Relaxed structures from a DFT study of the etch step (*NH)2(*O)SiF + HF(g) + NH3(g) → (*NH)(*O)SiF2 + *NH2 + NH3(g) (HF breaking the Si-N back bond, with NH3 as the proton's relay) on amorphous Si2N2O with 1.7 NH2, 3.4 OH and 3.4 NH per nm²

They can include metastable forms, forms that only their symmetry keeps from distorting, and reference structures, such as a clean host or a free molecule. Many lattices were held, and may come from another functional. Learned potentials proposed many of the starting structures, and made any amorphous part.

A slab (2 F, 27 H, 39 N, 17 O and 35 Si atoms), relaxed in r2SCAN+rVV10 with the first 43 atoms held:
120
Lattice="10.922 0 0 0.0679 10.7905 0 0 0 27.5" pbc="T T F"
H 0.708 9.594 6
H 10.115 7.177 6.79
N 0.896 10.101 6.853
H 7.609 5.787 6.981
H 4.85 7.588 7.139
H 3.106 3.447 7.18
H 0.412 4.178 7.151
H 6.426 8.573 7.28
H 3.903 5.499 7.486
H 7.761 3.693 7.649
O 9.733 1.228 7.785
H 4.053 0.94 7.923
N 7.094 8.241 7.956
Si 10.594 10.637 7.956
N 2.712 3.195 8.079
Si 4.576 6.609 8.206
Si 7.427 6.565 8.23
Si 10.137 7.73 8.165
N 9.49 9.339 8.226
N 7.232 0.273 8.261
Si 1.631 9.395 8.302
H 3.095 9.39 8.338
N 7.762 3.069 8.437
Si 1.142 3.917 8.402
H 6.286 0.528 8.525
Si 8.35 1.501 8.583
N 0.922 7.84 8.628
Si 3.59 1.934 8.909
Si 7.85 9.495 8.861
N 6.018 6.035 9.082
N 8.939 6.819 9.06
N 0.775 10.541 9.269
N 3.588 7.161 9.469
O 0.424 2.97 9.571
N 1.164 5.246 9.554
Si 1.85 6.815 9.665
O 4.874 2.335 9.835
O 2.588 1.441 10.069
Si 8.107 3.356 10.133
N 8.503 1.684 10.305
N 9.365 4.446 10.44
Si 9.002 6.091 10.548
Si 0.161 4.258 10.594
Si 1.457 0.441 10.607
N 7.652 9.66 10.611
Si 6.164 5.467 10.73
N 6.688 3.829 10.956
Si 3.832 7.175 11.186
Si 7.763 0.54 11.259
Si 5.561 2.572 11.292
O 10.337 6.609 11.289
N 2.1 7.256 11.347
O 2.449 10.034 11.264
N 7.526 6.308 11.391
O 4.798 5.893 11.499
N 0.431 1.041 11.886
N 6.267 1.118 11.981
O 4.388 8.371 12.138
Si 1.805 8.782 12.064
N 0.134 9.109 12.087
O 4.572 3.383 12.27
N 0.419 4.022 12.323
Si 7.961 9.205 12.316
N 8.796 10.726 12.536
Si 10.427 7.635 12.556
Si 10.463 10.618 12.681
Si 0.836 2.422 12.863
Si 8.01 6.408 13.034
N 8.828 7.912 12.975
N 2.449 2.23 13.327
N 6.629 9.323 13.403
Si 5.918 0.169 13.451
Si 3.692 3.36 13.602
Si 10.742 5.068 13.719
N 0.371 6.731 13.702
N 2.305 8.685 13.713
Si 3.98 8.972 13.656
N 4.305 10.673 13.743
N 8.981 5.153 13.774
O 3.21 4.805 14.139
O 10.899 2.163 14.258
N 6.858 6.441 14.277
O 10.707 10.496 14.318
Si 3.252 1.125 14.408
O 6.62 0.941 14.733
Si 6.437 8.082 14.683
N 4.409 2.385 14.821
O 6.809 3.664 14.795
Si 1.381 7.674 14.769
N 4.773 8.207 14.947
Si 7.671 5.036 14.974
Si 0.344 0.904 15.232
N 0.624 4.566 15.156
Si 6.03 2.34 15.353
Si 2.243 5.048 15.449
H 4.24 7.471 15.409
H 10.836 9.177 15.373
N 2.02 0.67 15.509
H 0.348 3.682 15.556
N 2.353 6.698 15.772
O 0.458 8.512 15.835
O 7.392 8.438 15.976
H 7.459 9.38 16.162
H 2.291 10.764 16.219
N 8.088 5.195 16.602
O 10.524 1.026 16.667
H 9.569 1.152 16.65
F 2.772 4.204 16.682
H 2.347 6.946 16.773
N 6.323 2.254 17.04
H 8.161 6.117 17.005
H 7.832 4.48 17.266
H 10.56 7.508 17.355
H 6.158 1.353 17.47
H 5.858 2.955 17.606
H 10.445 5.894 17.613
N 10.671 6.778 18.062
H 1.157 6.921 18.429
F 2.163 7.087 18.537
H 10.012 6.933 18.816

A slab (2 F, 24 H, 38 N, 17 O and 35 Si atoms), relaxed in r2SCAN+rVV10 with the first 43 atoms held:
116
Lattice="10.922 0 0 0.0679 10.7905 0 0 0 27.5" pbc="T T F"
H 0.708 9.594 6
H 10.115 7.177 6.79
N 0.896 10.101 6.853
H 7.609 5.787 6.981
H 4.85 7.588 7.139
H 3.106 3.447 7.18
H 0.412 4.178 7.151
H 6.426 8.573 7.28
H 3.903 5.499 7.486
H 7.761 3.693 7.649
O 9.733 1.228 7.785
H 4.053 0.94 7.923
N 7.094 8.241 7.956
Si 10.594 10.637 7.956
N 2.712 3.195 8.079
Si 4.576 6.609 8.206
Si 7.427 6.565 8.23
Si 10.137 7.73 8.165
N 9.49 9.339 8.226
N 7.232 0.273 8.261
Si 1.631 9.395 8.302
H 3.095 9.39 8.338
N 7.762 3.069 8.437
Si 1.142 3.917 8.402
H 6.286 0.528 8.525
Si 8.35 1.501 8.583
N 0.922 7.84 8.628
Si 3.59 1.934 8.909
Si 7.85 9.495 8.861
N 6.018 6.035 9.082
N 8.939 6.819 9.06
N 0.775 10.541 9.269
N 3.588 7.161 9.469
O 0.424 2.97 9.571
N 1.164 5.246 9.554
Si 1.85 6.815 9.665
O 4.874 2.335 9.835
O 2.588 1.441 10.069
Si 8.107 3.356 10.133
N 8.503 1.684 10.305
N 9.365 4.446 10.44
Si 9.002 6.091 10.548
Si 0.161 4.258 10.594
Si 1.465 0.429 10.612
N 7.656 9.668 10.609
Si 6.16 5.464 10.72
N 6.689 3.831 10.952
Si 3.834 7.164 11.189
Si 7.774 0.544 11.262
Si 5.57 2.57 11.285
O 10.333 6.607 11.299
O 2.448 10.01 11.271
N 7.508 6.331 11.358
N 2.102 7.237 11.351
O 4.791 5.875 11.491
N 0.454 1.022 11.906
N 6.276 1.122 11.975
Si 1.804 8.756 12.075
N 0.139 9.088 12.11
O 4.399 8.348 12.154
O 4.578 3.368 12.265
N 0.398 4.008 12.338
Si 7.962 9.216 12.31
N 8.809 10.728 12.537
Si 10.413 7.62 12.579
Si 10.475 10.601 12.703
Si 0.842 2.415 12.874
Si 7.96 6.432 13.001
N 8.81 7.917 12.967
N 2.455 2.272 13.348
Si 5.907 0.18 13.439
N 6.622 9.339 13.388
Si 3.722 3.366 13.607
Si 10.656 5.037 13.709
N 8.905 5.158 13.683
N 0.334 6.694 13.73
N 2.323 8.616 13.723
Si 3.985 8.98 13.657
N 4.286 10.691 13.704
O 3.366 4.855 14.15
O 10.919 2.133 14.266
N 6.825 6.478 14.26
O 10.712 10.455 14.34
Si 3.254 1.139 14.408
O 6.599 0.943 14.729
Si 6.458 8.123 14.688
N 4.415 2.393 14.841
O 6.81 3.676 14.763
Si 1.4 7.586 14.768
Si 7.642 5.066 14.938
N 4.803 8.305 14.986
Si 0.352 0.869 15.237
N 0.321 4.525 15.226
Si 6.051 2.357 15.353
N 2.032 0.637 15.495
H 10.833 9.029 15.516
H 0.104 3.621 15.607
H 4.295 7.661 15.577
Si 3.235 5.231 15.717
H 0.233 5.241 15.935
N 2.383 6.673 15.851
O 0.548 8.409 15.903
O 7.441 8.47 15.957
H 2.302 10.658 16.127
H 7.5 9.409 16.161
F 4.705 5.44 16.304
N 8.037 5.273 16.565
O 10.538 1.002 16.676
H 9.577 1.056 16.665
F 2.687 4.101 16.677
H 2.193 6.975 16.802
H 8.382 6.171 16.874
N 6.405 2.321 17.023
H 8.372 4.508 17.13
H 6.242 3.189 17.519
H 6.039 1.553 17.57

A slab (2 F, 24 H, 38 N, 17 O and 35 Si atoms), relaxed in r2SCAN+rVV10 with the first 43 atoms held:
116
Lattice="10.922 0 0 0.0679 10.7905 0 0 0 27.5" pbc="T T F"
H 0.708 9.594 6
H 10.115 7.177 6.79
N 0.896 10.101 6.853
H 7.609 5.787 6.981
H 4.85 7.588 7.139
H 3.106 3.447 7.18
H 0.412 4.178 7.151
H 6.426 8.573 7.28
H 3.903 5.499 7.486
H 7.761 3.693 7.649
O 9.733 1.228 7.785
H 4.053 0.94 7.923
N 7.094 8.241 7.956
Si 10.594 10.637 7.956
N 2.712 3.195 8.079
Si 4.576 6.609 8.206
Si 7.427 6.565 8.23
Si 10.137 7.73 8.165
N 9.49 9.339 8.226
N 7.232 0.273 8.261
Si 1.631 9.395 8.302
H 3.095 9.39 8.338
N 7.762 3.069 8.437
Si 1.142 3.917 8.402
H 6.286 0.528 8.525
Si 8.35 1.501 8.583
N 0.922 7.84 8.628
Si 3.59 1.934 8.909
Si 7.85 9.495 8.861
N 6.018 6.035 9.082
N 8.939 6.819 9.06
N 0.775 10.541 9.269
N 3.588 7.161 9.469
O 0.424 2.97 9.571
N 1.164 5.246 9.554
Si 1.85 6.815 9.665
O 4.874 2.335 9.835
O 2.588 1.441 10.069
Si 8.107 3.356 10.133
N 8.503 1.684 10.305
N 9.365 4.446 10.44
Si 9.002 6.091 10.548
Si 0.161 4.258 10.594
Si 1.465 0.428 10.612
N 7.659 9.663 10.609
Si 6.16 5.465 10.72
N 6.69 3.832 10.952
Si 3.834 7.165 11.19
Si 7.772 0.542 11.26
Si 5.57 2.569 11.285
O 10.329 6.614 11.298
O 2.447 10.011 11.275
N 7.509 6.335 11.357
N 2.102 7.238 11.351
O 4.791 5.876 11.491
N 0.451 1.021 11.904
N 6.271 1.115 11.965
Si 1.808 8.755 12.081
N 0.142 9.087 12.125
O 4.398 8.345 12.162
O 4.579 3.369 12.266
N 0.396 4.007 12.337
Si 7.961 9.213 12.309
N 8.809 10.725 12.535
Si 10.415 7.617 12.585
Si 10.473 10.603 12.705
Si 0.842 2.415 12.87
Si 7.956 6.431 13.002
N 8.812 7.919 12.986
N 2.455 2.263 13.339
Si 5.912 0.18 13.439
N 6.624 9.337 13.388
Si 3.716 3.365 13.605
Si 10.651 5.03 13.712
N 8.898 5.159 13.691
N 0.338 6.682 13.726
N 2.328 8.609 13.728
Si 3.99 8.976 13.669
N 4.291 10.688 13.715
O 3.346 4.849 14.152
N 6.814 6.481 14.248
O 10.915 2.141 14.26
O 10.703 10.47 14.35
Si 3.254 1.138 14.409
O 6.617 0.971 14.695
Si 6.455 8.13 14.696
N 4.404 2.397 14.844
O 6.778 3.689 14.765
Si 1.4 7.575 14.766
Si 7.626 5.067 14.939
N 4.803 8.302 15.005
Si 0.35 0.891 15.244
N 0.316 4.523 15.234
Si 6.041 2.353 15.346
H 10.953 9.138 15.417
N 2.027 0.648 15.497
H 0.05 3.63 15.61
H 4.298 7.633 15.57
Si 3.209 5.215 15.722
H 8.29 8.701 15.821
H 0.153 5.238 15.934
N 2.367 6.664 15.86
O 0.522 8.424 15.863
O 7.361 8.531 16.007
H 2.303 10.703 16.165
F 4.683 5.425 16.308
N 8.091 5.236 16.548
H 9.577 1.032 16.683
O 10.54 1.012 16.682
F 2.674 4.082 16.685
H 2.189 6.976 16.809
N 6.371 2.264 17.02
H 8.171 6.147 16.973
H 7.944 4.492 17.212
H 6.256 1.356 17.451
H 5.942 2.968 17.608

A slab (2 F, 24 H, 38 N, 17 O and 35 Si atoms), relaxed in r2SCAN+rVV10 with the first 43 atoms held:
116
Lattice="10.922 0 0 0.0679 10.7905 0 0 0 27.5" pbc="T T F"
H 0.708 9.594 6
H 10.115 7.177 6.79
N 0.896 10.101 6.853
H 7.608 5.787 6.981
H 4.85 7.588 7.139
H 3.106 3.447 7.18
H 0.412 4.178 7.15
H 6.426 8.573 7.28
H 3.903 5.499 7.486
H 7.761 3.693 7.649
O 9.733 1.228 7.785
H 4.053 0.94 7.923
N 7.094 8.241 7.956
Si 10.594 10.637 7.956
N 2.712 3.195 8.079
Si 4.576 6.609 8.206
Si 7.427 6.565 8.23
Si 10.137 7.73 8.165
N 9.49 9.339 8.226
N 7.232 0.273 8.261
Si 1.631 9.395 8.302
H 3.095 9.39 8.338
N 7.762 3.068 8.436
Si 1.142 3.917 8.402
H 6.286 0.528 8.525
Si 8.35 1.5 8.583
N 0.922 7.84 8.628
Si 3.59 1.934 8.909
Si 7.85 9.495 8.861
N 6.018 6.035 9.082
N 8.939 6.819 9.06
N 0.775 10.541 9.269
N 3.588 7.161 9.469
O 0.424 2.97 9.571
N 1.164 5.246 9.554
Si 1.85 6.815 9.665
O 4.874 2.335 9.835
O 2.588 1.441 10.069
Si 8.107 3.356 10.133
N 8.503 1.684 10.304
N 9.365 4.446 10.44
Si 9.002 6.091 10.548
Si 0.161 4.258 10.594
Si 1.464 0.431 10.612
N 7.656 9.662 10.612
Si 6.157 5.461 10.716
N 6.689 3.83 10.952
Si 3.836 7.167 11.189
Si 7.774 0.539 11.257
Si 5.574 2.563 11.284
N 7.506 6.331 11.345
O 10.332 6.603 11.305
O 2.445 10.01 11.269
N 2.103 7.236 11.352
O 4.789 5.874 11.489
N 0.458 1.025 11.911
N 6.275 1.112 11.962
Si 1.802 8.756 12.071
N 0.135 9.083 12.106
O 4.403 8.352 12.154
O 4.588 3.357 12.274
N 0.386 4.011 12.347
Si 7.958 9.22 12.323
N 8.811 10.73 12.534
Si 10.406 7.619 12.583
Si 10.475 10.599 12.7
Si 0.835 2.419 12.885
Si 7.938 6.434 12.987
N 8.803 7.912 12.971
Si 5.916 0.192 13.445
N 2.45 2.294 13.363
N 6.629 9.348 13.416
Si 3.731 3.372 13.615
Si 10.642 5.041 13.725
N 8.888 5.161 13.683
N 0.331 6.695 13.739
N 2.325 8.623 13.719
Si 3.989 8.996 13.654
N 4.289 10.71 13.705
O 3.418 4.879 14.153
N 6.777 6.465 14.214
O 10.916 2.129 14.28
O 10.721 10.443 14.33
Si 3.25 1.15 14.418
O 6.621 1.006 14.686
Si 6.456 8.117 14.708
Si 1.4 7.601 14.763
N 4.397 2.407 14.867
O 6.721 3.745 14.867
Si 7.635 5.088 14.927
N 4.799 8.325 14.986
Si 0.345 0.853 15.242
N 0.177 4.547 15.286
Si 6.029 2.356 15.383
N 2.028 0.643 15.501
H 10.829 9.023 15.548
H 0.223 3.605 15.622
H 4.283 7.741 15.626
Si 3.314 5.278 15.71
N 2.378 6.667 15.845
H 0.673 5.204 15.865
O 0.562 8.411 15.914
O 7.39 8.428 16.009
H 2.307 10.685 16.153
F 4.76 5.507 16.34
H 7.836 7.636 16.354
N 8.235 5.435 16.489
F 2.73 4.143 16.649
H 9.24 5.294 16.553
H 9.573 0.886 16.682
O 10.534 0.949 16.681
H 2.187 6.97 16.796
N 6.344 2.194 17.05
H 7.782 4.989 17.277
H 6.29 1.261 17.435
H 5.928 2.855 17.691

A slab (2 F, 24 H, 38 N, 17 O and 35 Si atoms), relaxed in r2SCAN+rVV10 with the first 43 atoms held:
116
Lattice="10.922 0 0 0.0679 10.7905 0 0 0 27.5" pbc="T T F"
H 0.708 9.594 6
H 10.115 7.177 6.79
N 0.896 10.101 6.853
H 7.609 5.787 6.981
H 4.85 7.588 7.139
H 3.106 3.447 7.18
H 0.412 4.178 7.151
H 6.426 8.573 7.28
H 3.903 5.499 7.486
H 7.761 3.693 7.649
O 9.733 1.228 7.785
H 4.053 0.94 7.923
N 7.094 8.241 7.956
Si 10.594 10.637 7.956
N 2.712 3.195 8.079
Si 4.576 6.609 8.206
Si 7.427 6.565 8.23
Si 10.137 7.73 8.165
N 9.49 9.339 8.226
N 7.232 0.273 8.261
Si 1.631 9.395 8.302
H 3.095 9.39 8.338
N 7.762 3.069 8.437
Si 1.142 3.917 8.402
H 6.286 0.528 8.525
Si 8.35 1.501 8.583
N 0.922 7.84 8.628
Si 3.59 1.934 8.909
Si 7.85 9.495 8.861
N 6.018 6.035 9.082
N 8.939 6.819 9.06
N 0.775 10.541 9.269
N 3.588 7.161 9.469
O 0.424 2.97 9.571
N 1.164 5.246 9.554
Si 1.85 6.815 9.665
O 4.874 2.335 9.835
O 2.588 1.441 10.069
Si 8.107 3.356 10.133
N 8.503 1.684 10.305
N 9.365 4.446 10.44
Si 9.002 6.091 10.548
Si 0.161 4.258 10.594
Si 1.465 0.429 10.612
N 7.656 9.667 10.609
Si 6.16 5.464 10.72
N 6.69 3.831 10.952
Si 3.834 7.164 11.189
Si 7.774 0.543 11.262
Si 5.571 2.57 11.285
O 10.333 6.607 11.299
O 2.448 10.01 11.271
N 7.508 6.331 11.358
N 2.102 7.237 11.351
O 4.791 5.875 11.491
N 0.455 1.022 11.906
N 6.276 1.121 11.975
Si 1.804 8.756 12.075
N 0.139 9.088 12.11
O 4.399 8.347 12.155
O 4.579 3.368 12.265
N 0.398 4.008 12.338
Si 7.962 9.216 12.31
N 8.809 10.728 12.537
Si 10.413 7.62 12.579
Si 10.475 10.601 12.704
Si 0.843 2.416 12.874
Si 7.96 6.432 13.002
N 8.81 7.917 12.968
N 2.456 2.273 13.349
Si 5.907 0.18 13.438
N 6.623 9.339 13.389
Si 3.723 3.367 13.608
Si 10.656 5.037 13.708
N 8.905 5.158 13.684
N 0.335 6.693 13.73
N 2.323 8.616 13.723
Si 3.985 8.98 13.658
N 4.286 10.692 13.705
O 3.37 4.856 14.151
O 10.919 2.135 14.265
N 6.825 6.478 14.261
O 10.712 10.456 14.341
Si 3.254 1.14 14.409
O 6.601 0.943 14.727
Si 6.458 8.123 14.689
N 4.416 2.393 14.843
O 6.812 3.676 14.77
Si 1.4 7.586 14.768
Si 7.642 5.068 14.941
N 4.803 8.306 14.987
Si 0.352 0.872 15.237
N 0.319 4.525 15.227
Si 6.052 2.355 15.355
N 2.032 0.639 15.496
H 10.831 9.029 15.516
H 0.095 3.624 15.609
H 4.295 7.665 15.581
Si 3.238 5.234 15.717
H 0.228 5.244 15.933
N 2.382 6.674 15.852
O 0.546 8.409 15.902
O 7.439 8.47 15.959
H 2.301 10.661 16.128
H 7.505 9.41 16.157
F 4.707 5.447 16.305
N 8.037 5.28 16.567
O 10.536 1.009 16.675
H 9.575 1.066 16.663
F 2.69 4.103 16.677
H 2.185 6.97 16.803
H 8.362 6.185 16.879
N 6.406 2.31 17.025
H 8.388 4.521 17.13
H 6.253 3.176 17.528
H 6.037 1.541 17.568
